Relaxed structures from a DFT study of the P vacancy at the intrinsic stacking fault on (111) in GaP (F-43m)

They can include metastable forms, forms that only their symmetry keeps from distorting, and reference structures, such as a clean host or a free molecule. Many lattices were held, and may come from another functional. Learned potentials proposed many of the starting structures, and made any amorphous part.

A periodic cell with the fault and a point defect at one site (96 Ga and 95 P atoms, charge +1), relaxed in r2SCAN:
191
Lattice="11.5961 -6.695 0 0 13.3901 0 0 0 25.2799" pbc="T T T"
P 7.73 -0.001 2.348
P 3.865 6.695 2.348
P 5.8 -3.349 2.352
P 9.663 -3.346 2.351
P 0 0 2.351
P 3.867 -0.001 2.352
P 1.933 3.349 2.352
P 5.796 3.346 2.352
P 9.662 3.346 2.352
P 0 6.697 2.352
P 7.729 6.694 2.352
P 1.934 10.041 2.352
Ga 7.733 -4.465 3.136
Ga 1.933 -1.117 3.132
Ga 5.8 -1.117 3.135
Ga 9.663 -1.114 3.135
Ga 0 2.232 3.131
Ga 3.863 2.23 3.137
Ga 7.729 2.229 3.135
Ga 1.934 5.581 3.135
Ga 5.795 5.578 3.135
Ga 9.663 5.578 3.131
Ga 0 8.929 3.137
Ga 3.867 8.925 3.135
P 7.728 -4.462 5.512
P 1.935 -1.118 5.508
P 5.801 -1.118 5.507
P 9.662 -1.112 5.506
P -0.001 2.236 5.507
P 3.866 2.233 5.513
P 7.726 2.229 5.506
P 1.932 5.584 5.506
P 5.793 5.578 5.506
P 9.659 5.577 5.507
P -0.001 8.925 5.513
P 3.868 8.924 5.507
Ga 9.664 -5.58 6.275
Ga 3.872 -2.236 6.288
Ga 7.735 -2.229 6.297
Ga 1.93 1.115 6.275
Ga 5.797 1.11 6.297
Ga 9.658 1.118 6.296
Ga -0.001 4.472 6.287
Ga 3.86 4.467 6.296
Ga 7.723 4.459 6.287
Ga 11.595 4.466 6.276
Ga 1.937 7.814 6.296
Ga 5.798 7.806 6.297
P 9.636 -5.563 8.675
P 3.875 -2.238 8.657
P 7.735 -2.231 8.667
P 11.595 -2.219 8.655
P 1.954 1.13 8.677
P 5.794 1.111 8.667
P 9.659 1.119 8.666
P 11.594 4.437 8.677
P 3.86 4.465 8.667
P 7.718 4.458 8.656
P 1.934 7.815 8.667
P 5.799 7.806 8.667
Ga 11.592 -6.692 9.21
Ga 5.807 -3.353 9.458
Ga 9.674 -3.323 9.468
Ga 3.878 -0.02 9.465
Ga 7.729 0 9.464
Ga 11.595 0.012 9.458
Ga 5.787 3.342 9.458
Ga 9.636 3.345 9.463
Ga 1.921 3.372 9.464
Ga 3.865 6.696 9.464
Ga 7.715 6.674 9.468
Ga 1.956 10.042 9.464
P 5.805 -3.352 11.833
P 9.7 -3.397 11.837
P 3.807 -0.007 11.836
P 7.73 -0.004 11.841
P 1.898 3.311 11.834
P 5.789 3.343 11.832
P 9.676 3.395 11.834
P 0 6.706 11.832
P 3.867 6.699 11.84
P 7.794 6.689 11.837
P 1.912 10.096 11.835
Ga 9.796 -5.654 12.625
Ga 7.749 -2.257 12.639
Ga 3.873 -2.235 12.638
Ga 11.593 -2.221 12.636
Ga 1.84 1.073 12.641
Ga 5.773 1.112 12.639
Ga 9.671 1.136 12.64
Ga 3.851 4.446 12.639
Ga 7.72 4.462 12.636
Ga 11.589 4.553 12.645
Ga 1.923 7.834 12.64
Ga 5.829 7.808 12.638
P 9.688 -5.593 14.995
P 3.876 -2.238 15.007
P 7.74 -2.238 15.007
P 1.912 1.104 15.003
P 5.791 1.111 15.007
P 9.664 1.124 15.008
P 0 4.475 15.005
P 3.858 4.459 15.007
P 7.721 4.458 15.006
P 1.934 7.819 15.008
P 5.808 7.807 15.007
P 0 11.182 15.006
Ga 5.809 -3.353 15.804
Ga 9.676 -3.35 15.793
Ga 3.862 -0.01 15.795
Ga 7.732 -0.002 15.797
Ga 5.789 3.342 15.804
Ga 1.922 3.35 15.795
Ga 9.656 3.355 15.796
Ga 0.001 6.705 15.804
Ga 3.868 6.695 15.797
Ga 7.739 6.686 15.793
Ga 1.94 10.05 15.796
Ga 11.594 -6.693 15.85
P 9.667 -3.353 18.157
P 5.8 -3.349 18.164
P 0.001 -0.001 18.196
P 3.861 0 18.159
P 7.732 -0.001 18.159
P 1.931 3.343 18.159
P 5.797 3.346 18.164
P 9.666 3.351 18.16
P 0.001 6.696 18.164
P 3.867 6.695 18.159
P 7.737 6.695 18.157
P 1.931 10.046 18.16
Ga 5.798 -1.115 18.949
Ga 9.664 -1.119 18.949
Ga 7.732 2.231 18.949
Ga 1.934 5.578 18.949
Ga 5.801 5.58 18.948
Ga 3.865 8.926 18.95
Ga 7.734 -4.465 18.952
Ga 1.938 -1.119 18.965
Ga 0.001 2.236 18.965
Ga 3.864 2.231 18.952
Ga 9.66 5.576 18.965
Ga 0.001 8.928 18.953
P 7.732 -4.464 21.317
P 1.935 -1.118 21.327
P 5.798 -1.116 21.315
P 9.664 -1.117 21.315
P 0.001 2.233 21.326
P 3.865 2.231 21.317
P 7.732 2.231 21.315
P 1.933 5.578 21.315
P 5.8 5.579 21.315
P 9.662 5.577 21.326
P 0.001 8.927 21.317
P 3.866 8.926 21.316
Ga 9.663 -5.579 22.11
Ga 3.868 -2.234 22.11
Ga 7.732 -2.232 22.104
Ga 1.935 1.116 22.11
Ga 5.799 1.115 22.104
Ga 9.664 1.115 22.104
Ga 0.001 4.465 22.109
Ga 3.866 4.463 22.104
Ga 7.729 4.462 22.109
Ga 1.934 7.81 22.104
Ga 5.799 7.81 22.104
Ga 0.001 11.156 22.11
P 9.663 -5.58 24.477
P 3.868 -2.233 24.477
P 7.731 -2.232 24.472
P 1.934 1.115 24.477
P 5.799 1.115 24.472
P 9.664 1.115 24.472
P 0 4.465 24.477
P 3.866 4.463 24.472
P 7.729 4.462 24.477
P 1.933 7.81 24.472
P 5.799 7.81 24.472
P 0 11.157 24.477
Ga 5.801 -3.349 25.262
Ga 9.664 -3.347 25.26
Ga 0.001 -0.001 25.26
Ga 3.867 -0.001 25.261
Ga 7.731 -0.001 25.258
Ga 1.934 3.348 25.261
Ga 5.797 3.346 25.262
Ga 9.663 3.346 25.261
Ga 0.001 6.697 25.262
Ga 3.866 6.694 25.258
Ga 7.73 6.694 25.261
Ga 1.934 10.041 25.261

A periodic cell with the fault and a point defect at one site (96 Ga and 95 P atoms, charge +1), relaxed in r2SCAN:
191
Lattice="11.5961 -6.695 0 0 13.3901 0 0 0 25.2799" pbc="T T T"
P 9.663 -3.347 2.347
P 0 0 2.349
P 3.865 0 2.349
P 1.933 3.348 2.349
P 5.798 3.348 2.348
P 1.933 10.042 2.347
P 5.8 -3.347 2.353
P 7.732 -0.001 2.352
P 9.663 3.348 2.352
P 0.001 6.697 2.353
P 3.865 6.696 2.352
P 7.731 6.694 2.352
Ga 7.734 -4.464 3.141
Ga 1.933 -1.116 3.137
Ga 5.798 -1.115 3.139
Ga 9.666 -1.117 3.14
Ga 0 2.232 3.137
Ga 3.866 2.232 3.138
Ga 7.73 2.231 3.14
Ga 1.933 5.579 3.139
Ga 5.797 5.579 3.14
Ga 9.665 5.58 3.14
Ga 0.001 8.93 3.141
Ga 3.866 8.929 3.14
P 7.737 -4.464 5.512
P 1.934 -1.114 5.508
P 5.799 -1.114 5.508
P 9.669 -1.117 5.51
P 0.002 2.233 5.508
P 3.866 2.233 5.508
P 7.728 2.231 5.51
P 1.934 5.581 5.508
P 5.795 5.579 5.51
P 9.665 5.581 5.509
P 0.002 8.934 5.512
P 3.867 8.933 5.51
Ga 9.671 -5.581 6.303
Ga 3.867 -2.224 6.301
Ga 7.734 -2.23 6.29
Ga 1.934 1.117 6.29
Ga 5.795 1.114 6.3
Ga 9.665 1.118 6.29
Ga 0.007 4.462 6.301
Ga 3.862 4.463 6.3
Ga 7.732 4.465 6.29
Ga 1.935 7.814 6.29
Ga 5.8 7.812 6.29
Ga 0.002 11.167 6.303
P 9.678 -5.582 8.679
P 3.866 -2.219 8.676
P 7.733 -2.229 8.658
P 1.936 1.119 8.665
P 5.792 1.115 8.674
P 9.666 1.118 8.658
P 0.011 4.458 8.676
P 3.86 4.46 8.674
P 7.735 4.466 8.657
P 1.935 7.812 8.658
P 5.801 7.814 8.658
P 0.004 11.173 8.679
Ga 5.8 -3.344 9.447
Ga 9.664 -3.344 9.448
Ga 7.733 0.003 9.447
Ga 5.804 3.352 9.446
Ga 9.667 3.351 9.447
Ga 0.003 6.696 9.447
Ga 3.868 6.697 9.447
Ga 7.734 6.698 9.447
Ga 1.935 10.042 9.448
Ga 0.024 0.015 9.492
Ga 3.851 0.014 9.483
Ga 1.937 3.33 9.483
P 5.801 -3.344 11.828
P 9.663 -3.345 11.828
P 7.735 0.002 11.828
P 5.805 3.352 11.825
P 9.666 3.351 11.829
P 0.004 6.696 11.828
P 3.869 6.699 11.827
P 7.735 6.696 11.828
P 1.935 10.042 11.828
P 0.046 0.027 11.906
P 3.841 0.021 11.892
P 1.938 3.317 11.891
Ga 9.667 -5.577 12.608
Ga 3.866 -2.231 12.611
Ga 7.732 -2.229 12.618
Ga 5.806 1.12 12.61
Ga 9.667 1.118 12.617
Ga 0 4.465 12.611
Ga 3.873 4.469 12.61
Ga 7.734 4.466 12.618
Ga 1.935 7.811 12.618
Ga 5.801 7.814 12.617
Ga 0.003 11.161 12.608
Ga 1.953 1.129 12.86
P 9.665 -5.556 14.988
P 7.725 -2.229 14.998
P 5.785 1.137 14.986
P 9.664 1.108 14.997
P -0.001 4.433 14.988
P 3.877 4.442 14.986
P 7.737 4.467 14.998
P 1.932 7.804 14.998
P 5.791 7.815 14.997
P 0.02 11.148 14.988
P 3.839 11.172 14.988
Ga 5.793 -3.336 15.801
Ga 9.654 -3.335 15.812
Ga 3.873 0.008 15.758
Ga 7.722 -0.004 15.801
Ga 1.943 3.347 15.756
Ga 9.658 3.343 15.803
Ga 5.811 3.355 15.808
Ga 11.491 6.634 15.815
Ga 0.008 6.685 15.8
Ga 3.858 6.689 15.801
Ga 7.724 6.693 15.803
Ga 1.938 10.028 15.812
P 3.834 0.017 18.12
P 1.932 3.31 18.119
P 9.655 -3.345 18.167
P 0.019 0.01 18.15
P 7.725 0.004 18.158
P 11.591 -0.009 18.158
P 5.801 3.348 18.165
P 9.667 3.343 18.16
P 3.866 6.687 18.158
P 7.729 6.699 18.16
P 1.931 10.033 18.167
P 5.789 10.042 18.158
Ga 5.789 -1.113 18.928
Ga 1.931 5.569 18.928
Ga 9.656 5.574 18.943
Ga 7.724 -4.461 18.958
Ga 11.588 -4.454 18.952
Ga 9.656 -1.115 18.959
Ga 3.869 2.233 18.951
Ga 7.73 2.232 18.959
Ga 5.799 5.578 18.959
Ga -0.001 8.918 18.958
Ga 3.864 8.919 18.959
Ga 1.937 12.261 18.952
P 1.932 -1.116 21.312
P 5.786 -1.111 21.298
P 9.66 -1.115 21.319
P 0.001 2.23 21.312
P 3.863 2.229 21.312
P 7.731 2.231 21.32
P 1.931 5.565 21.298
P 5.799 5.579 21.319
P 9.669 5.582 21.308
P -0.001 8.921 21.318
P 3.865 8.922 21.319
P 7.727 8.927 21.318
Ga 9.662 -5.578 22.106
Ga 7.722 -2.228 22.101
Ga 11.594 -2.233 22.106
Ga 1.933 1.115 22.108
Ga 5.796 1.115 22.106
Ga 9.662 1.114 22.114
Ga 3.865 4.461 22.106
Ga 7.733 4.464 22.106
Ga 1.932 7.8 22.101
Ga 5.797 7.809 22.114
Ga 0.001 11.155 22.106
Ga 3.863 11.156 22.106
P 9.663 -5.58 24.471
P 3.865 -2.233 24.471
P 7.726 -2.23 24.468
P 1.932 1.115 24.471
P 5.797 1.114 24.471
P 9.663 1.115 24.477
P 0 4.463 24.471
P 3.864 4.462 24.47
P 7.733 4.464 24.471
P 1.932 7.805 24.468
P 5.798 7.81 24.477
P 0 11.157 24.47
Ga 5.798 -3.348 25.265
Ga 9.661 -3.347 25.258
Ga 0 -0.001 25.263
Ga 3.865 -0.001 25.262
Ga 7.73 -0.001 25.265
Ga 1.932 3.347 25.262
Ga 5.798 3.347 25.26
Ga 9.664 3.347 25.265
Ga 0 6.694 25.266
Ga 3.865 6.694 25.265
Ga 7.731 6.695 25.265
Ga 1.933 10.039 25.259

A periodic cell with the fault and a point defect at one site (96 Ga and 95 P atoms, charge +1), relaxed in r2SCAN:
191
Lattice="11.5961 -6.695 0 0 13.3901 0 0 0 25.2799" pbc="T T T"
P 9.662 -3.349 2.359
P 3.866 -0.003 2.352
P 7.732 -0.002 2.35
P 11.594 0.003 2.351
P 5.795 3.346 2.36
P 9.658 3.345 2.351
P 1.931 3.35 2.352
P 3.863 6.698 2.35
P 7.725 6.693 2.351
P 11.591 6.692 2.351
P 1.931 10.043 2.359
P 5.799 10.04 2.351
Ga 1.931 -1.111 3.124
Ga 5.802 -1.12 3.132
Ga 9.665 -1.114 3.14
Ga 0.003 2.228 3.124
Ga 3.858 2.228 3.125
Ga 7.729 2.226 3.14
Ga 11.59 2.234 3.14
Ga 1.931 5.585 3.133
Ga 5.792 5.581 3.14
Ga 9.656 5.575 3.133
Ga 3.867 8.928 3.14
Ga 7.729 8.921 3.14
P 11.577 -4.453 5.523
P 5.803 -1.12 5.502
P 9.665 -1.116 5.511
P 3.881 2.241 5.524
P 7.729 2.229 5.512
P 11.593 2.233 5.511
P 1.932 5.586 5.502
P 5.794 5.579 5.512
P 9.657 5.576 5.502
P 3.866 8.928 5.511
P 7.73 8.924 5.511
P 1.931 12.254 5.524
Ga 1.931 1.116 6.107
Ga 3.884 -2.234 6.301
Ga 7.734 -2.234 6.296
Ga 5.809 1.1 6.302
Ga 9.662 1.116 6.304
Ga 0.006 4.481 6.302
Ga 3.857 4.481 6.303
Ga 7.726 4.461 6.296
Ga 11.577 4.46 6.303
Ga 1.932 7.816 6.296
Ga 5.797 7.81 6.303
Ga 9.65 7.796 6.303
P 9.716 -5.573 8.663
P 3.836 -2.192 8.662
P 7.725 -2.228 8.659
P 5.749 1.123 8.663
P 9.665 1.116 8.669
P 0.021 4.417 8.663
P 3.843 4.415 8.664
P 7.738 4.467 8.659
P 1.934 7.805 8.659
P 5.798 7.811 8.669
P 0.032 11.204 8.664
Ga 5.788 -3.329 9.468
Ga 9.658 -3.344 9.457
Ga 3.793 0.042 9.47
Ga 7.711 0 9.467
Ga 0.097 0.059 9.459
Ga 1.93 3.244 9.463
Ga 5.804 3.353 9.459
Ga 9.677 3.369 9.466
Ga 0.012 6.676 9.467
Ga 3.855 6.675 9.466
Ga 7.755 6.696 9.466
Ga 1.932 10.037 9.458
P 5.794 -3.342 11.835
P 9.657 -3.342 11.829
P 0.024 0.014 11.822
P 3.845 0.013 11.829
P 7.726 0.004 11.834
P 1.934 3.322 11.825
P 5.807 3.353 11.83
P 9.671 3.353 11.834
P 0.003 6.689 11.834
P 3.866 6.688 11.834
P 7.739 6.698 11.834
P 1.934 10.035 11.829
Ga 9.669 -5.57 12.624
Ga 7.727 -2.227 12.636
Ga 11.592 -2.239 12.624
Ga 5.797 1.125 12.626
Ga 9.665 1.117 12.63
Ga 3.871 4.456 12.625
Ga 7.739 4.468 12.636
Ga 1.934 7.805 12.636
Ga 5.8 7.811 12.63
Ga 0.011 11.159 12.624
Ga 3.857 11.157 12.626
Ga 1.932 1.117 12.68
P 9.669 -5.579 14.999
P 3.866 -2.227 15.001
P 7.733 -2.231 15.007
P 1.934 1.117 15.036
P 5.796 1.115 15.001
P 9.665 1.117 15.003
P 0.005 4.461 15
P 3.863 4.461 15
P 7.732 4.464 15.007
P 1.935 7.812 15.007
P 5.8 7.812 15.003
P 0.002 11.164 14.999
Ga 5.799 -3.346 15.796
Ga 9.668 -3.348 15.796
Ga 3.872 -0.002 15.809
Ga 7.732 0.002 15.796
Ga 5.797 3.347 15.796
Ga 9.666 3.349 15.796
Ga 1.934 3.354 15.809
Ga 0.002 6.695 15.796
Ga 3.867 6.694 15.796
Ga 7.734 6.697 15.796
Ga 11.593 6.693 15.808
Ga 1.934 10.046 15.796
P 5.798 -3.346 18.161
P 9.664 -3.347 18.16
P 3.868 0 18.17
P 7.731 0.001 18.161
P 5.798 3.348 18.16
P 9.665 3.349 18.16
P 1.933 3.351 18.17
P 0.001 6.695 18.16
P 3.866 6.695 18.16
P 7.732 6.696 18.16
P 11.595 6.694 18.169
P 1.933 10.044 18.16
Ga 7.731 -4.462 18.949
Ga 9.664 -1.115 18.949
Ga 7.732 2.233 18.949
Ga 5.799 5.58 18.949
Ga 0.001 8.927 18.949
Ga 3.866 8.927 18.949
Ga 1.933 -1.117 18.953
Ga 5.801 -1.116 18.955
Ga -0.001 2.233 18.953
Ga 3.867 2.233 18.954
Ga 1.933 5.582 18.955
Ga 9.662 5.579 18.955
P 7.73 -4.463 21.317
P 11.595 -4.463 21.32
P 1.932 -1.116 21.32
P 5.799 -1.117 21.322
P 9.663 -1.116 21.317
P 3.865 2.232 21.321
P 7.73 2.232 21.317
P 1.932 5.581 21.322
P 5.797 5.579 21.317
P 9.661 5.578 21.322
P -0.001 8.927 21.317
P 3.865 8.927 21.317
Ga 9.662 -5.579 22.105
Ga 3.865 -2.232 22.106
Ga 7.733 -2.233 22.107
Ga 1.932 1.116 22.104
Ga 5.798 1.116 22.106
Ga 9.663 1.116 22.102
Ga -0.001 4.464 22.106
Ga 3.865 4.464 22.106
Ga 7.728 4.462 22.107
Ga 11.595 4.462 22.105
Ga 1.932 7.814 22.107
Ga 5.797 7.811 22.102
P 7.732 -2.234 24.477
P 11.594 -2.231 24.476
P 1.931 1.116 24.474
P 5.797 1.115 24.477
P 9.662 1.115 24.472
P 3.864 4.464 24.477
P 7.726 4.461 24.478
P 11.593 4.462 24.476
P 1.931 7.814 24.477
P 5.796 7.81 24.472
P 9.66 7.81 24.476
P 3.864 11.157 24.476
Ga 11.595 -6.695 25.255
Ga 9.665 -3.35 25.263
Ga 3.864 -0.001 25.256
Ga 7.732 -0.001 25.259
Ga 11.594 0.002 25.259
Ga 1.931 3.347 25.256
Ga 5.793 3.345 25.264
Ga 9.66 3.345 25.259
Ga 3.864 6.697 25.259
Ga 7.726 6.694 25.259
Ga 1.931 10.046 25.263
Ga 5.798 10.041 25.259

A periodic cell with the fault and a point defect at one site (96 Ga and 95 P atoms, charge +1), relaxed in r2SCAN:
191
Lattice="11.5961 -6.695 0 0 13.3901 0 0 0 25.2799" pbc="T T T"
P 9.666 -3.351 2.344
P 3.862 -0.003 2.344
P 1.931 3.344 2.344
P 9.664 3.342 2.348
P 0 6.68 2.333
P 7.734 6.692 2.344
P 1.933 10.037 2.348
P 0 13.387 2.346
P 7.73 -0.004 2.355
P 5.8 3.345 2.351
P 3.866 6.691 2.354
P 5.797 10.04 2.351
Ga 7.733 -4.465 3.137
Ga 5.795 -1.117 3.142
Ga 9.665 -1.12 3.141
Ga 0 2.23 3.139
Ga 3.863 2.23 3.137
Ga 7.731 2.229 3.144
Ga 1.932 5.575 3.141
Ga 5.801 5.578 3.142
Ga 9.664 5.576 3.138
Ga 0 8.915 3.131
Ga 3.866 8.924 3.143
Ga 1.932 12.271 3.138
P 7.732 -4.46 5.504
P 1.933 -1.113 5.505
P 5.796 -1.114 5.509
P 9.665 -1.111 5.508
P 0 2.235 5.506
P 3.864 2.235 5.504
P 7.731 2.235 5.51
P 1.932 5.584 5.508
P 5.801 5.581 5.509
P 9.664 5.582 5.505
P 0 8.927 5.5
P 3.866 8.93 5.51
Ga 9.664 -5.575 6.293
Ga 3.862 -2.228 6.301
Ga 7.732 -2.227 6.295
Ga 1.933 1.12 6.294
Ga 5.796 1.119 6.295
Ga 9.665 1.123 6.299
Ga 0 4.467 6.299
Ga 3.864 4.468 6.295
Ga 7.735 4.468 6.301
Ga 1.933 7.818 6.298
Ga 5.801 7.814 6.295
Ga 0 11.16 6.289
P 9.664 -5.569 8.662
P 3.859 -2.222 8.671
P 7.732 -2.221 8.663
P 1.932 1.126 8.662
P 5.795 1.125 8.663
P 9.665 1.133 8.668
P 0 4.472 8.667
P 3.864 4.474 8.663
P 7.737 4.474 8.671
P 1.931 7.827 8.668
P 5.801 7.82 8.663
P 0 11.17 8.659
Ga 5.797 -3.336 9.45
Ga 5.799 3.359 9.45
Ga 9.664 -3.34 9.46
Ga 0 0.011 9.451
Ga 3.861 0.012 9.461
Ga 7.732 0.014 9.45
Ga 1.932 3.355 9.46
Ga 9.673 3.366 9.471
Ga 0 6.706 9.454
Ga 3.865 6.709 9.45
Ga 7.735 6.708 9.461
Ga 1.923 10.06 9.472
P 5.797 -3.331 11.829
P 9.664 -3.336 11.844
P 0 0.023 11.835
P 3.856 0.019 11.847
P 7.732 0.022 11.831
P 1.932 3.358 11.844
P 5.799 3.364 11.829
P 0 6.711 11.834
P 3.864 6.717 11.83
P 7.74 6.714 11.846
P 9.684 3.379 11.863
P 1.912 10.074 11.863
Ga 3.865 -2.218 12.622
Ga 7.729 -2.212 12.615
Ga 5.796 1.133 12.62
Ga 9.667 1.137 12.625
Ga 0 4.481 12.629
Ga 3.867 4.483 12.616
Ga 7.731 4.477 12.622
Ga 1.929 7.832 12.624
Ga 5.8 7.828 12.62
Ga 9.679 -5.567 12.651
Ga 1.917 1.128 12.651
Ga 0 11.222 12.702
P 9.685 -5.559 15.049
P 3.866 -2.217 15.003
P 7.722 -2.197 14.993
P 1.911 1.135 15.049
P 5.795 1.14 15.002
P 9.672 1.146 15.006
P 0.001 4.475 15.007
P 3.875 4.497 14.993
P 7.731 4.478 15.004
P 1.924 7.841 15.006
P 5.801 7.834 15.002
P 0 11.301 15.127
Ga 5.803 -3.326 15.786
Ga 9.64 -3.317 15.782
Ga 3.86 0.016 15.763
Ga 7.732 0.029 15.782
Ga 1.958 3.377 15.782
Ga 5.795 3.369 15.786
Ga 9.679 3.385 15.771
Ga 0 6.706 15.784
Ga 3.865 6.724 15.782
Ga 7.737 6.711 15.763
Ga 1.918 10.081 15.771
Ga 0 0.161 16.11
P 9.69 -3.392 18.138
P 3.896 0.026 18.14
P 1.907 3.302 18.139
P 9.676 3.323 18.146
P 7.702 6.721 18.139
P 1.922 10.019 18.146
P 7.751 -0.019 18.151
P 5.799 3.342 18.156
P 0.001 6.687 18.154
P 3.847 6.677 18.151
P 5.798 10.037 18.156
Ga 0 1.953 18.69
Ga 9.687 -1.155 18.948
Ga 1.911 5.54 18.948
Ga 7.743 -4.44 18.957
Ga 2.201 -1.256 19.046
Ga 5.825 -1.13 18.958
Ga 7.714 2.206 18.961
Ga 3.854 2.255 18.958
Ga 9.399 5.44 19.046
Ga 5.773 5.565 18.959
Ga 0.001 8.901 18.982
Ga 3.883 8.902 18.961
P 0 2.148 21.148
P 5.801 -1.126 21.319
P 9.667 -1.145 21.307
P 3.868 2.222 21.317
P 7.734 2.211 21.32
P 1.931 5.55 21.307
P 5.797 5.57 21.319
P 9.676 5.575 21.34
P 0.001 8.895 21.331
P 3.863 8.906 21.319
P 7.73 8.917 21.317
P 1.922 12.27 21.34
Ga 0.001 4.389 22.034
Ga 9.682 -5.561 22.091
Ga 7.734 -2.245 22.115
Ga 1.915 1.134 22.091
Ga 5.795 1.104 22.117
Ga 9.661 1.082 22.115
Ga 3.864 4.45 22.115
Ga 7.711 4.436 22.118
Ga 1.937 7.777 22.116
Ga 5.803 7.799 22.116
Ga 0.001 11.113 22.116
Ga 3.887 11.131 22.119
P 0.001 4.425 24.421
P 7.732 -2.241 24.475
P 1.927 1.109 24.456
P 5.799 1.107 24.476
P 9.664 1.098 24.474
P 3.865 4.454 24.476
P 7.735 4.454 24.476
P 1.934 7.793 24.474
P 5.798 7.802 24.476
P 9.669 7.804 24.456
P 3.862 11.149 24.476
P 0.001 11.15 24.474
Ga 0.001 6.66 25.242
Ga 9.669 -3.358 25.259
Ga 3.861 -0.004 25.259
Ga 7.73 -0.011 25.272
Ga 1.928 3.338 25.259
Ga 5.796 3.338 25.268
Ga 9.666 3.331 25.265
Ga 3.868 6.684 25.272
Ga 7.736 6.691 25.259
Ga 1.932 10.026 25.265
Ga 5.802 10.034 25.268
Ga 0 13.386 25.262
